Relaxed surfaces of Bi4Te3As2 (P-3m1)

Miller indices refer to the conventional cell with roughly a = 4.3 Å, c = 17.2 Å. A slab's termination, or an adsorbate's site, needn't be the most stable one. Unless it was free, the lattice is the bulk crystal's, which may come from another functional.

A (0001) slab (2 As, 4 Bi and 3 Te atoms), relaxed in r2SCAN+D4:
9
Lattice="4.3037 0 0 -2.1519 3.7271 0 0 0 28.9831" pbc="T T F"
Te 2.152 1.242 7.234
Bi 0 0 8.976
As 0 2.485 10.875
Bi 2.152 1.242 12.392
Te 0 0 14.492
Bi 0 2.485 16.591
As 2.152 1.242 18.108
Bi 0 0 20.007
Te 0 2.485 21.749
